Relaxed structures from a DFT study of an O vacancy in amorphous In-Zn oxide (In:Zn = 2:1)

They can include metastable forms and reference structures, such as a clean host or a free molecule. Learned potentials proposed many of the starting structures, and made any amorphous part.

A periodic cell (In48O95Zn24, charge +2), relaxed in r2SCAN:
167
Lattice="13.0123 0 0 0 13.0123 0 0 0 13.0123" pbc="T T T"
Zn 5.771 5.498 0.505
O 3.658 1.334 0.611
O 10.905 6.571 0.576
In 2.713 12.298 0.64
In 9.181 2.823 0.733
O 2.716 7.875 0.819
In 4.187 9.333 0.837
O 0.972 5.471 1.015
O 7.337 6.537 0.955
O 7.719 11.067 0.995
Zn 9.695 10.897 1.131
O 0.203 12.133 1.338
Zn 1.206 9.217 1.351
Zn 7.197 12.968 1.432
In 12.089 1.005 1.549
O 0.869 2.277 1.55
O 11.116 2.909 1.62
O 4.097 5.618 1.564
In 7.46 8.852 1.571
O 2.701 10.489 1.819
O 8.306 1.377 2.077
O 10.425 12.588 2.132
In 12.923 4.085 2.224
O 10.884 9.763 2.237
In 11.244 7.521 2.338
O 8.561 4.005 2.417
In 2.281 6.676 2.544
O 0.417 7.842 2.526
O 5.439 9.171 2.53
In 4.419 1.291 2.648
O 5.588 3.006 2.582
O 2.681 0.045 2.698
O 5.759 12.753 2.721
O 9.02 7.828 2.755
In 8.101 5.965 2.908
In 12.087 11.42 2.952
Zn 7.34 2.625 3.271
Zn 10.313 3.766 3.332
O 11.455 5.352 3.28
Zn 5.951 10.977 3.261
In 4.651 4.662 3.392
Zn 9.4 0.506 3.559
O 7.712 10.139 3.639
O 12.519 0.598 3.678
O 6.223 6.11 3.713
In 1.494 1.42 3.843
In 2.667 11.328 3.845
O 2.637 5.209 3.945
O 0.782 10.447 3.938
O 0.334 3.215 4.098
In 9.749 9.441 4.066
O 3.48 2.231 4.318
O 2.778 7.9 4.31
Zn 4.623 8.694 4.264
O 11.31 8.001 4.448
O 10.019 2.261 4.565
In 0.535 8.26 4.583
O 4.44 10.702 4.747
O 11.229 10.979 4.809
O 8.846 5.583 4.915
Zn 11.888 1.911 5.088
O 8.544 12.599 5.115
O 7.078 2.448 5.226
Zn 1.138 4.524 5.185
In 11.028 6.157 5.442
Zn 7.507 10.778 5.434
O 1.703 12.835 5.369
O 4.937 4.721 5.569
O 0.213 6.341 5.63
In 4.935 2.508 5.801
In 6.744 6.083 5.776
In 3.446 6.341 5.79
In 0.138 11.368 5.814
O 5.216 7.662 5.866
In 8.87 3.609 5.993
O 9.089 9.792 6.02
O 10.813 4.311 6.388
O 0.601 9.297 6.351
In 10.109 11.711 6.435
O 5.339 0.405 6.528
In 7.438 0.669 6.591
O 13.008 2.309 6.637
Zn 4.808 11.542 6.555
O 2.244 4.856 6.718
O 11.887 12.783 6.876
O 6.601 10.643 7.133
O 7.559 4.821 7.235
In 1.218 0.719 7.315
O 10.834 7.349 7.401
Zn 1.017 6.366 7.458
O 7.523 7.543 7.536
Zn 12.153 8.801 7.492
O 2.732 7.455 7.552
In 5.679 8.753 7.623
O 8.468 2.246 7.671
O 5.119 2.934 7.844
In 9.292 8.737 7.753
O 4.07 10.218 7.841
O 1.123 11.455 7.77
O 2.825 1.811 7.906
In 11.975 3.569 7.873
Zn 3.179 3.7 7.901
In 2.079 9.524 7.86
O 11.033 10.299 7.938
O 8.801 12.542 7.853
Zn 6.906 3.31 8.326
Zn 9.662 1.19 8.737
O 0.092 5.11 8.671
In 4.569 1.061 8.843
O 0.321 7.945 8.834
In 12.171 11.832 8.839
In 7.966 5.998 8.995
In 7.486 11.363 9.09
O 6.496 0.251 9.151
O 0.39 0.599 9.278
O 5.209 7.587 9.285
O 9.92 5.458 9.371
In 11.622 6.639 9.429
O 10.943 2.778 9.519
O 3.199 4.889 9.476
O 8.669 9.636 9.487
In 3.23 7.051 9.607
O 3.458 12.512 9.702
O 10.713 0.076 9.901
O 6.817 4.408 9.929
O 2.557 9.153 9.993
In 4.017 10.639 10.171
O 6.018 10.168 10.337
Zn 1.692 12.615 10.314
In 1.194 4.671 10.503
O 0.224 11.055 10.483
In 12.209 1.544 10.67
O 5.054 2.113 10.681
O 11.405 8.28 10.74
In 4.774 4.218 10.819
Zn 10.495 4.264 10.783
In 0.522 8.84 10.82
O 7.973 7.024 10.85
Zn 6.88 0.837 10.957
O 12.175 5.305 11.138
O 1.715 6.702 11.131
In 6.159 7.945 11.106
O 8.018 11.94 11.097
In 9.775 9.449 11.225
O 0.631 2.846 11.276
Zn 7.641 3.658 11.492
O 4.797 6.3 11.745
In 9.687 12.954 11.746
O 8.566 1.81 11.864
O 2.901 4.041 12.041
O 1.488 0.12 12.186
O 9.25 4.446 12.294
O 10.553 11.092 12.328
In 6.397 11.15 12.29
O 4.106 11.015 12.444
O 11.541 0.703 12.486
In 12.659 11.549 12.451
O 6.043 3.763 12.632
O 6.231 0.251 12.737
Zn 5.214 1.959 12.688
In 9.023 6.603 12.661
O 0.368 9.577 12.742
In 1.955 2.267 12.767
In 2.907 6.005 12.802
Zn 12.52 5.991 12.845
O 8.916 8.719 12.947
O 6.03 9.028 12.879

A periodic cell (In48O95Zn24, charge +2), relaxed in HSE06:
167
Lattice="13.0123 0 0 0 13.0123 0 0 0 13.0123" pbc="T T T"
Zn 5.771 5.497 0.5
O 3.653 1.343 0.62
O 10.891 6.602 0.581
In 2.775 12.302 0.621
In 9.179 2.819 0.734
O 2.732 7.872 0.832
In 4.195 9.332 0.844
O 0.96 5.476 1.036
O 7.343 6.535 0.966
O 7.707 11.054 0.995
Zn 9.694 10.932 1.146
Zn 1.216 9.215 1.332
O 0.149 12.122 1.341
Zn 7.173 12.977 1.422
In 12.088 0.999 1.534
O 0.841 2.285 1.514
In 7.463 8.847 1.55
O 11.105 2.895 1.614
O 4.097 5.624 1.568
O 2.709 10.502 1.8
O 8.289 1.385 2.075
O 10.42 12.604 2.143
In 12.919 4.069 2.223
In 11.24 7.533 2.342
O 10.867 9.773 2.256
O 8.556 4.021 2.4
In 2.27 6.675 2.543
O 0.418 7.856 2.533
O 5.45 9.162 2.522
O 5.554 3.005 2.626
O 2.663 0.046 2.689
In 4.402 1.289 2.657
O 5.72 12.742 2.69
O 9.008 7.838 2.753
In 8.106 5.975 2.915
In 12.069 11.432 2.969
Zn 7.331 2.649 3.257
Zn 10.303 3.777 3.315
O 11.468 5.344 3.271
Zn 5.959 10.973 3.251
In 4.658 4.688 3.39
Zn 9.398 0.528 3.564
O 12.52 0.611 3.664
O 6.241 6.096 3.725
O 7.712 10.149 3.664
In 2.656 11.33 3.821
In 1.491 1.398 3.858
O 2.653 5.22 3.936
O 0.781 10.461 3.945
O 0.365 3.207 4.086
In 9.741 9.439 4.071
O 3.478 2.176 4.346
O 2.777 7.886 4.311
Zn 4.615 8.699 4.268
O 11.3 7.99 4.438
O 10.023 2.288 4.571
In 0.531 8.264 4.582
O 4.419 10.704 4.727
O 11.235 10.975 4.82
O 8.851 5.577 4.912
Zn 11.896 1.922 5.076
O 8.567 12.603 5.13
O 7.089 2.458 5.223
Zn 1.156 4.537 5.164
In 11.03 6.159 5.442
O 1.682 12.839 5.38
Zn 7.535 10.777 5.461
O 4.933 4.718 5.56
O 0.208 6.345 5.62
In 4.958 2.492 5.777
In 6.732 6.061 5.777
In 3.446 6.338 5.79
In 0.141 11.363 5.822
O 5.222 7.646 5.878
In 8.878 3.617 5.995
O 9.113 9.778 6.032
O 0.603 9.29 6.347
O 10.806 4.335 6.411
In 10.12 11.7 6.449
O 5.378 0.39 6.497
Zn 4.824 11.529 6.542
In 7.456 0.674 6.576
O 12.988 2.303 6.653
O 2.253 4.857 6.711
O 11.89 12.767 6.88
O 6.606 10.616 7.149
O 7.566 4.829 7.231
In 1.211 0.724 7.318
Zn 1.013 6.355 7.448
O 10.83 7.36 7.411
O 2.723 7.452 7.55
Zn 12.153 8.806 7.498
O 7.522 7.542 7.582
In 5.68 8.739 7.63
O 8.466 2.246 7.655
O 5.111 2.905 7.811
In 9.288 8.735 7.769
In 2.087 9.524 7.846
O 4.072 10.203 7.827
O 1.121 11.44 7.767
O 8.791 12.536 7.846
O 2.815 1.794 7.937
In 11.982 3.585 7.872
Zn 3.179 3.689 7.903
O 11.041 10.308 7.948
Zn 6.888 3.316 8.305
Zn 9.668 1.189 8.714
O 0.095 5.109 8.681
O 0.318 7.944 8.844
In 12.181 11.834 8.835
In 4.561 1.058 8.86
In 7.975 5.984 9.006
In 7.489 11.364 9.095
O 6.475 0.236 9.162
O 0.394 0.585 9.276
O 5.164 7.636 9.315
O 9.927 5.495 9.401
In 11.635 6.649 9.439
O 10.966 2.791 9.516
O 3.204 4.888 9.482
O 8.696 9.654 9.497
In 3.204 7.053 9.596
O 3.466 12.492 9.713
O 10.721 0.089 9.884
O 6.814 4.398 9.919
O 2.545 9.17 9.976
In 4.032 10.623 10.151
O 6.024 10.18 10.346
Zn 1.698 12.617 10.326
In 1.201 4.674 10.514
O 0.205 11.069 10.494
In 12.219 1.547 10.652
O 5.031 2.131 10.671
O 11.413 8.296 10.732
In 4.766 4.223 10.83
Zn 10.515 4.279 10.788
In 0.515 8.874 10.798
O 7.937 6.988 10.863
Zn 6.894 0.808 10.962
O 12.196 5.318 11.148
O 1.741 6.694 11.132
In 6.149 7.928 11.116
O 8.024 11.955 11.097
O 0.656 2.831 11.242
In 9.791 9.452 11.235
Zn 7.634 3.661 11.495
In 9.707 12.959 11.719
O 4.803 6.284 11.758
O 8.575 1.802 11.881
O 2.889 4.045 12.055
O 1.515 0.107 12.208
O 9.249 4.442 12.297
In 6.406 11.139 12.285
O 10.546 11.101 12.332
O 4.127 11.002 12.449
O 11.553 0.703 12.461
In 12.656 11.54 12.46
O 6.036 3.757 12.627
O 6.214 0.235 12.724
Zn 5.199 1.947 12.665
In 9.01 6.595 12.665
O 0.373 9.573 12.724
In 1.946 2.263 12.763
In 2.914 6.004 12.807
Zn 12.509 6.011 12.86
O 8.898 8.702 12.918
O 6.023 9.017 12.872

A periodic cell (In48O95Zn24, charge +2), relaxed in r2SCAN:
167
Lattice="13.0123 0 0 0 13.0123 0 0 0 13.0123" pbc="T T T"
Zn 5.788 5.513 0.497
O 3.663 1.343 0.606
O 10.925 6.581 0.554
In 2.707 12.314 0.637
In 9.2 2.833 0.743
O 2.724 7.889 0.807
In 4.19 9.35 0.824
O 0.987 5.483 1.005
O 7.367 6.529 0.957
O 7.717 11.07 0.994
Zn 9.694 10.88 1.11
Zn 1.211 9.224 1.331
O 0.213 12.134 1.316
Zn 7.195 12.975 1.422
In 12.103 0.999 1.546
O 0.861 2.275 1.508
O 11.128 2.892 1.633
O 4.115 5.637 1.553
In 7.461 8.837 1.571
O 2.707 10.505 1.808
O 8.311 1.375 2.072
O 10.431 12.583 2.113
In 12.941 4.086 2.209
O 10.891 9.752 2.215
In 11.262 7.508 2.329
O 8.616 3.981 2.46
In 2.297 6.69 2.535
O 0.429 7.851 2.512
O 5.439 9.177 2.517
O 5.596 3.01 2.594
O 2.663 0.07 2.696
In 4.409 1.304 2.652
O 9.042 7.818 2.742
O 5.75 12.762 2.705
In 8.152 5.944 2.91
In 12.091 11.403 2.92
Zn 5.963 10.986 3.233
Zn 7.353 2.624 3.269
O 11.45 5.334 3.276
Zn 10.383 3.681 3.388
In 4.69 4.694 3.38
Zn 9.393 0.484 3.541
O 7.713 10.117 3.621
O 12.533 0.556 3.685
O 6.269 6.12 3.702
In 2.672 11.346 3.833
In 1.483 1.444 3.868
O 2.686 5.242 3.946
O 0.787 10.459 3.922
In 9.756 9.426 4.048
O 0.398 3.244 4.054
O 3.491 2.225 4.34
O 2.781 7.929 4.298
Zn 4.624 8.719 4.255
O 11.326 7.998 4.436
O 10.043 2.19 4.622
In 0.547 8.273 4.572
O 4.449 10.722 4.732
O 11.222 10.969 4.782
O 8.865 5.594 4.933
O 8.514 12.577 5.089
O 7.098 2.455 5.225
Zn 1.173 4.523 5.167
Zn 11.811 1.553 5.278
In 11.052 6.147 5.425
Zn 7.49 10.75 5.414
O 1.722 12.838 5.369
O 4.967 4.743 5.563
O 0.234 6.35 5.612
In 4.963 2.535 5.788
In 6.768 6.098 5.772
In 3.462 6.36 5.775
O 5.229 7.679 5.848
In 0.12 11.393 5.778
In 8.891 3.617 6.005
O 9.081 9.771 6.002
O 0.602 9.324 6.336
O 10.824 4.325 6.413
In 10.077 11.696 6.4
O 5.342 0.422 6.534
Zn 4.813 11.56 6.54
In 7.443 0.673 6.572
O 0.066 2.283 6.599
O 2.265 4.871 6.707
O 11.815 12.877 6.744
O 6.6 10.646 7.122
O 7.573 4.832 7.239
In 1.304 0.718 7.318
Zn 1.03 6.38 7.437
O 10.846 7.364 7.392
O 2.738 7.48 7.531
O 7.513 7.55 7.535
Zn 12.155 8.82 7.476
In 5.667 8.765 7.612
O 8.463 2.25 7.669
In 9.289 8.725 7.737
O 1.078 11.495 7.732
O 5.134 2.95 7.834
In 12.047 3.549 7.83
In 2.074 9.551 7.839
O 4.061 10.239 7.818
O 8.8 12.548 7.834
Zn 3.214 3.732 7.893
O 11.06 10.352 7.884
O 2.837 1.851 7.972
Zn 6.917 3.324 8.328
O 0.111 5.119 8.65
Zn 9.659 1.207 8.723
In 4.591 1.077 8.847
O 0.327 7.96 8.813
In 12.157 11.88 8.802
In 7.964 6.009 8.999
In 7.493 11.371 9.08
O 6.505 0.255 9.16
O 0.373 0.615 9.244
O 5.2 7.607 9.279
O 9.915 5.497 9.396
In 11.636 6.642 9.411
O 10.969 2.8 9.48
O 3.22 4.913 9.47
O 8.699 9.657 9.46
In 3.219 7.074 9.586
O 3.438 12.516 9.648
O 10.708 0.098 9.883
O 6.828 4.417 9.936
O 2.55 9.183 9.967
In 4.02 10.661 10.165
O 6.021 10.178 10.324
Zn 1.681 12.631 10.295
O 0.21 11.078 10.448
In 1.213 4.682 10.485
In 12.21 1.567 10.656
O 5.068 2.125 10.682
O 11.41 8.294 10.714
In 4.785 4.23 10.82
Zn 10.509 4.271 10.763
O 7.974 7.051 10.847
In 0.519 8.863 10.796
Zn 6.896 0.846 10.959
O 12.194 5.309 11.119
O 1.725 6.718 11.118
In 6.153 7.954 11.099
O 8.033 11.934 11.092
O 0.658 2.846 11.236
In 9.778 9.454 11.214
Zn 7.655 3.663 11.5
O 4.816 6.305 11.748
In 9.696 12.961 11.741
O 8.581 1.816 11.868
O 2.91 4.055 12.031
O 1.499 0.128 12.164
O 9.271 4.449 12.292
O 10.561 11.097 12.314
In 6.408 11.153 12.283
O 4.11 11.029 12.428
In 12.665 11.566 12.424
O 11.554 0.709 12.467
O 6.057 3.768 12.637
In 9.039 6.612 12.647
O 6.238 0.255 12.727
Zn 5.224 1.966 12.69
In 1.964 2.275 12.746
O 0.393 9.603 12.716
In 2.918 6.019 12.791
Zn 12.538 5.992 12.828
O 8.925 8.731 12.943
O 6.036 9.033 12.873

A periodic cell (In48O95Zn24, charge +2), relaxed in HSE06:
167
Lattice="13.0123 0 0 0 13.0123 0 0 0 13.0123" pbc="T T T"
Zn 5.789 5.511 0.493
O 3.657 1.353 0.614
O 10.913 6.609 0.56
In 2.768 12.32 0.619
In 9.198 2.829 0.746
O 2.74 7.887 0.818
In 4.199 9.35 0.83
O 0.978 5.492 1.025
O 7.373 6.526 0.968
O 7.706 11.057 0.994
Zn 9.694 10.919 1.125
Zn 1.222 9.225 1.312
O 0.16 12.124 1.321
Zn 7.169 12.984 1.413
In 12.102 0.995 1.532
O 0.823 2.288 1.455
O 11.113 2.876 1.63
O 4.115 5.644 1.557
In 7.466 8.833 1.551
O 2.716 10.521 1.788
O 8.292 1.382 2.071
O 10.426 12.598 2.124
In 12.939 4.072 2.204
O 10.873 9.764 2.233
In 11.258 7.523 2.33
O 8.611 3.995 2.446
In 2.289 6.694 2.535
O 0.43 7.867 2.518
O 5.449 9.17 2.509
O 5.562 3.011 2.634
O 2.643 0.076 2.689
In 4.392 1.304 2.662
O 9.031 7.826 2.74
O 5.709 12.75 2.672
In 8.159 5.952 2.918
In 12.073 11.417 2.938
Zn 5.971 10.981 3.222
Zn 7.341 2.648 3.257
O 11.462 5.322 3.27
Zn 10.376 3.683 3.375
In 4.698 4.719 3.38
Zn 9.388 0.506 3.545
O 7.713 10.122 3.643
O 12.53 0.57 3.676
O 6.287 6.105 3.716
In 2.66 11.352 3.809
In 1.479 1.425 3.891
O 2.71 5.263 3.941
O 0.786 10.475 3.929
O 0.456 3.244 4.027
In 9.75 9.424 4.052
O 2.777 7.922 4.299
Zn 4.614 8.726 4.258
O 3.494 2.17 4.371
O 11.317 7.987 4.425
O 10.044 2.208 4.633
In 0.546 8.278 4.571
O 4.428 10.727 4.712
O 11.226 10.963 4.794
O 8.87 5.586 4.931
Zn 1.195 4.538 5.146
O 8.533 12.575 5.101
O 7.107 2.463 5.221
Zn 11.801 1.525 5.292
In 11.056 6.145 5.417
Zn 7.514 10.743 5.44
O 1.699 12.843 5.381
O 4.965 4.739 5.558
O 0.23 6.355 5.601
In 4.984 2.52 5.77
In 6.758 6.077 5.776
In 3.465 6.359 5.777
In 0.121 11.388 5.785
O 5.232 7.665 5.858
In 8.899 3.623 6.007
O 9.104 9.755 6.013
O 0.605 9.319 6.332
O 10.817 4.348 6.431
In 10.083 11.683 6.413
O 5.381 0.405 6.51
Zn 4.828 11.547 6.529
In 7.46 0.678 6.552
O 0.045 2.281 6.618
O 2.276 4.873 6.702
O 11.809 12.872 6.734
O 6.604 10.614 7.139
O 7.582 4.836 7.236
In 1.297 0.726 7.32
Zn 1.027 6.369 7.426
O 10.841 7.378 7.403
O 2.73 7.477 7.531
Zn 12.152 8.828 7.481
O 7.507 7.542 7.577
In 5.663 8.749 7.619
O 8.462 2.247 7.652
O 1.074 11.487 7.727
O 5.128 2.921 7.806
In 12.048 3.569 7.829
In 9.277 8.716 7.75
In 2.078 9.552 7.827
O 4.059 10.224 7.805
O 8.786 12.54 7.826
Zn 3.214 3.721 7.897
O 11.073 10.37 7.889
O 2.834 1.832 7.99
Zn 6.9 3.326 8.309
Zn 9.664 1.203 8.699
O 0.113 5.122 8.659
O 0.323 7.966 8.823
In 12.168 11.885 8.8
In 4.585 1.072 8.863
In 7.975 5.99 9.01
In 7.495 11.37 9.085
O 6.483 0.235 9.176
O 0.378 0.602 9.241
O 5.156 7.657 9.31
O 9.926 5.532 9.421
In 11.65 6.656 9.421
O 10.991 2.814 9.48
O 3.225 4.913 9.477
O 8.727 9.671 9.467
In 3.196 7.077 9.578
O 3.447 12.498 9.664
O 10.717 0.11 9.863
O 6.826 4.403 9.926
O 2.538 9.201 9.951
In 4.034 10.645 10.149
O 6.028 10.19 10.333
Zn 1.688 12.633 10.307
In 1.22 4.687 10.493
O 0.192 11.094 10.459
In 12.221 1.571 10.637
O 5.047 2.142 10.672
O 11.419 8.309 10.711
In 4.779 4.235 10.831
Zn 10.53 4.288 10.768
In 0.511 8.901 10.775
O 7.94 7.011 10.859
Zn 6.91 0.817 10.965
O 12.216 5.321 11.13
O 1.752 6.709 11.12
In 6.145 7.937 11.109
O 8.041 11.948 11.091
O 0.692 2.83 11.19
In 9.794 9.458 11.223
Zn 7.649 3.664 11.503
In 9.716 12.965 11.713
O 4.822 6.29 11.76
O 8.587 1.806 11.885
O 2.901 4.059 12.045
O 1.525 0.114 12.185
O 9.27 4.444 12.294
In 6.418 11.142 12.277
O 10.554 11.106 12.317
O 11.567 0.709 12.44
O 4.131 11.016 12.431
In 12.663 11.56 12.434
O 6.05 3.761 12.633
O 6.22 0.237 12.714
Zn 5.209 1.954 12.666
In 1.957 2.272 12.736
In 9.026 6.603 12.652
O 0.395 9.6 12.699
In 2.925 6.017 12.798
Zn 12.532 6.02 12.84
O 8.907 8.713 12.913
O 6.03 9.023 12.866

A periodic cell (In48O95Zn24, charge +2), relaxed in r2SCAN:
167
Lattice="13.0123 0 0 0 13.0123 0 0 0 13.0123" pbc="T T T"
O 6.135 9.029 0.004
O 8.886 8.646 0.082
O 3.785 1.372 0.617
In 3.052 12.338 0.671
In 9.626 3.14 0.764
O 10.729 6.425 0.768
Zn 7.655 0.462 0.906
O 0.878 5.687 0.869
O 2.786 7.956 0.864
In 4.317 9.387 0.98
O 7.767 11.365 0.992
Zn 5.902 4.911 1.066
Zn 9.671 11.008 1.201
O 7.414 6.218 1.284
Zn 1.253 9.302 1.324
O 1.077 2.209 1.448
O 0.155 12.129 1.389
In 12.204 1.032 1.526
O 11.463 3.062 1.692
O 4.125 5.578 1.698
In 7.408 8.636 1.777
O 2.73 10.521 1.776
In 0.446 4.063 2.061
O 10.393 12.737 2.165
In 11.25 7.694 2.319
O 10.85 9.851 2.263
O 5.531 3.102 2.432
O 8.584 3.683 2.435
O 4.977 12.189 2.396
In 2.291 6.768 2.533
O 0.416 7.944 2.522
In 4.546 1.189 2.617
O 5.449 8.722 2.607
O 2.585 0.199 2.731
O 7.501 0.713 2.777
Zn 6.792 11.756 2.776
In 8.793 5.722 2.9
O 9.026 7.829 2.931
In 12.062 11.498 3.009
Zn 7.226 2.593 3.321
In 4.097 4.282 3.422
O 2.057 4.909 3.417
O 10.881 5.494 3.5
Zn 9.316 0.495 3.643
O 7.74 10.248 3.559
O 12.514 0.594 3.732
Zn 11.021 3.528 3.681
In 2.812 11.438 3.743
In 1.416 1.48 3.91
O 0.075 3.296 4.021
O 0.836 10.571 3.953
In 9.764 9.531 4.121
O 3.534 2.338 4.271
O 2.752 7.751 4.335
Zn 4.632 8.842 4.298
O 11.374 8.138 4.449
O 10.069 2.138 4.641
In 0.573 8.406 4.574
O 8.289 5.461 4.873
O 11.211 11.047 4.876
Zn 0.942 4.631 5.104
O 3.965 10.45 5.075
O 6.912 2.506 5.232
O 4.888 5.046 5.222
O 8.527 12.526 5.212
Zn 7.42 10.763 5.405
O 1.712 0.006 5.464
Zn 11.744 1.392 5.454
In 11.089 6.322 5.5
O 0.209 6.44 5.618
O 5.3 7.712 5.848
In 0.166 11.466 5.793
O 5.441 0.076 5.896
In 8.776 3.618 5.912
In 3.484 6.519 5.902
In 4.814 2.106 5.953
In 6.671 6.058 5.975
O 9.037 9.784 6.05
O 10.729 4.434 6.29
O 0.636 9.36 6.382
O 2.232 4.942 6.499
In 7.397 0.733 6.557
Zn 4.777 11.448 6.552
In 9.995 11.73 6.551
O 0.078 2.336 6.664
O 11.762 12.895 6.806
O 6.615 10.553 7.146
In 1.405 0.78 7.403
O 8.738 2.195 7.413
O 7.458 4.715 7.361
O 10.877 7.441 7.379
O 3.153 2.01 7.54
Zn 0.977 6.489 7.47
O 7.538 7.495 7.539
Zn 12.154 8.95 7.51
O 2.712 7.516 7.621
In 5.691 8.741 7.667
O 1.024 11.532 7.743
O 5.856 1.972 7.793
In 11.905 3.622 7.758
In 9.262 8.702 7.769
Zn 2.806 3.839 7.899
In 2.105 9.644 7.899
O 4.118 10.226 7.942
O 10.991 10.402 7.985
O 8.586 12.564 7.993
Zn 7.187 3.128 8.551
O 0.055 5.157 8.611
O 0.258 8.016 8.839
In 12.152 11.949 8.831
Zn 9.483 1.303 8.928
In 4.48 1.07 9.091
In 7.757 6.005 9.079
In 7.469 11.19 9.133
O 5.292 7.444 9.2
O 0.446 0.679 9.261
O 9.798 5.623 9.344
O 3.13 12.526 9.327
O 3.055 4.936 9.422
In 11.581 6.698 9.425
O 10.982 2.88 9.478
O 8.716 9.506 9.567
O 5.843 12.54 9.62
In 3.263 7.159 9.702
O 10.741 0.168 9.908
O 6.54 4.473 9.923
O 2.601 9.29 10.01
O 8.029 2.081 10.15
In 4.17 10.886 10.089
O 6.044 9.977 10.415
Zn 1.603 12.545 10.401
O 0.164 11.087 10.485
In 12.23 1.645 10.621
Zn 10.401 4.332 10.637
In 1.117 4.78 10.552
Zn 7.035 0.603 10.765
O 4.29 2.245 10.77
In 0.562 8.85 10.828
In 4.638 4.356 10.866
O 11.418 8.218 10.883
O 7.82 6.952 10.98
O 12.09 5.322 11.119
O 1.633 6.811 11.123
O 8.135 11.877 11.096
O 0.726 2.864 11.207
In 6.054 7.964 11.159
Zn 7.575 3.557 11.381
In 9.783 9.394 11.357
O 4.508 6.506 11.533
In 9.838 12.912 11.791
O 2.824 4.203 12.118
O 1.688 0.042 12.245
O 9.188 4.422 12.181
In 6.465 11.137 12.325
O 11.776 0.663 12.433
O 4.255 11.04 12.397
O 10.591 11.047 12.412
O 6.286 0.318 12.549
Zn 5.237 1.924 12.501
In 12.72 11.548 12.498
In 2.141 2.202 12.581
O 6.008 3.728 12.551
In 8.869 6.547 12.728
In 2.888 6.134 12.839
Zn 12.321 6.097 12.809
O 0.323 9.548 12.752
O 8.952 1.44 12.884

A periodic cell (In48O95Zn24, charge +2), relaxed in HSE06:
167
Lattice="13.0123 0 0 0 13.0123 0 0 0 13.0123" pbc="T T T"
O 8.881 8.638 0.058
O 3.775 1.388 0.609
In 3.142 12.333 0.644
In 9.609 3.133 0.768
O 10.736 6.47 0.767
Zn 7.661 0.449 0.887
O 0.887 5.659 0.891
O 2.798 7.925 0.875
In 4.326 9.357 0.963
O 7.76 11.338 0.981
Zn 5.895 4.92 1.059
Zn 9.681 11.032 1.203
O 7.426 6.217 1.285
Zn 1.266 9.275 1.303
O 0.103 12.124 1.397
In 12.176 1.022 1.518
O 1.055 2.193 1.453
O 11.453 3.056 1.678
O 4.118 5.564 1.708
O 2.747 10.516 1.734
In 7.417 8.648 1.76
In 0.456 4.04 2.072
O 10.388 12.738 2.176
In 11.23 7.711 2.33
O 10.837 9.857 2.284
O 4.981 12.232 2.315
O 5.514 3.092 2.449
O 8.581 3.693 2.426
In 2.277 6.748 2.536
O 0.413 7.942 2.527
In 4.521 1.204 2.605
O 5.468 8.742 2.589
O 2.59 0.189 2.742
O 7.514 0.713 2.762
Zn 6.785 11.763 2.757
In 8.77 5.73 2.914
O 9.01 7.839 2.931
In 12.046 11.509 3.029
Zn 7.221 2.588 3.319
In 4.103 4.28 3.44
O 2.066 4.894 3.415
O 10.838 5.503 3.522
O 7.742 10.272 3.576
Zn 9.309 0.505 3.653
O 12.494 0.606 3.719
Zn 11.006 3.534 3.657
In 2.793 11.403 3.688
In 1.398 1.454 3.889
O 0.08 3.29 4.017
O 0.833 10.581 3.96
In 9.755 9.539 4.127
O 3.542 2.326 4.28
O 2.744 7.739 4.326
Zn 4.646 8.824 4.288
O 11.367 8.136 4.445
O 10.062 2.163 4.649
In 0.564 8.41 4.57
O 8.207 5.423 4.849
O 11.225 11.041 4.89
O 3.989 10.471 5.003
Zn 0.954 4.627 5.105
O 6.901 2.486 5.236
O 4.868 5.097 5.205
O 8.554 12.537 5.237
Zn 7.448 10.784 5.429
O 1.653 0.049 5.485
Zn 11.739 1.409 5.456
In 11.102 6.331 5.505
O 0.206 6.44 5.612
In 0.176 11.465 5.808
O 5.479 0.04 5.905
In 4.807 2.031 5.945
In 8.752 3.624 5.914
In 3.469 6.536 5.905
O 5.296 7.715 5.866
In 6.646 6.052 5.987
O 9.06 9.786 6.06
O 10.679 4.478 6.322
O 0.644 9.353 6.375
O 2.237 4.95 6.506
Zn 4.78 11.41 6.529
In 7.413 0.736 6.565
In 10.016 11.735 6.564
O 0.019 2.387 6.698
O 11.781 12.899 6.804
O 6.625 10.524 7.164
In 1.341 0.837 7.389
O 8.724 2.207 7.413
O 7.449 4.725 7.363
O 10.871 7.457 7.384
O 3.136 1.988 7.544
Zn 0.975 6.48 7.471
Zn 12.152 8.962 7.509
O 2.703 7.508 7.63
O 7.535 7.487 7.566
In 5.691 8.733 7.678
O 1.028 11.519 7.749
O 5.833 1.957 7.779
In 11.853 3.671 7.779
In 9.251 8.699 7.769
Zn 2.819 3.833 7.894
In 2.095 9.634 7.91
O 4.106 10.204 7.923
O 11.01 10.427 7.986
O 8.592 12.562 7.991
Zn 7.15 3.126 8.546
O 0.037 5.172 8.625
O 0.259 8.033 8.846
In 12.169 11.952 8.834
Zn 9.468 1.32 8.939
In 4.48 1.042 9.084
In 7.788 5.991 9.081
In 7.486 11.191 9.132
O 5.259 7.479 9.22
O 0.46 0.675 9.262
O 3.047 4.927 9.431
O 9.822 5.641 9.36
In 11.594 6.718 9.438
O 3.165 12.497 9.391
O 10.992 2.895 9.501
O 8.749 9.522 9.563
O 5.865 12.53 9.593
In 3.251 7.151 9.71
O 10.753 0.182 9.896
O 6.538 4.49 9.914
O 2.6 9.284 10.007
In 4.196 10.853 10.074
O 8.014 2.09 10.152
O 6.063 9.969 10.415
Zn 1.61 12.54 10.413
O 0.158 11.101 10.498
In 12.239 1.645 10.608
In 1.121 4.778 10.559
O 4.362 2.254 10.726
Zn 10.427 4.357 10.663
Zn 7.034 0.595 10.755
In 0.566 8.865 10.82
In 4.638 4.353 10.861
O 11.429 8.242 10.87
O 7.813 6.93 10.985
O 12.112 5.342 11.135
O 1.646 6.8 11.131
O 8.146 11.883 11.096
O 0.73 2.86 11.203
In 6.058 7.949 11.154
Zn 7.57 3.578 11.371
In 9.797 9.397 11.358
O 4.508 6.491 11.535
In 9.858 12.909 11.77
O 2.825 4.18 12.121
O 9.193 4.424 12.196
O 1.723 0.029 12.267
In 6.479 11.129 12.312
O 11.797 0.658 12.414
O 4.29 11.013 12.388
O 10.593 11.052 12.408
O 6.285 0.316 12.539
Zn 5.229 1.927 12.487
O 6.005 3.735 12.546
In 12.727 11.544 12.507
In 2.107 2.188 12.603
In 8.865 6.548 12.736
O 0.344 9.554 12.735
In 2.9 6.107 12.843
Zn 12.332 6.098 12.835
O 8.993 1.416 12.894
O 6.136 9.009 13.001
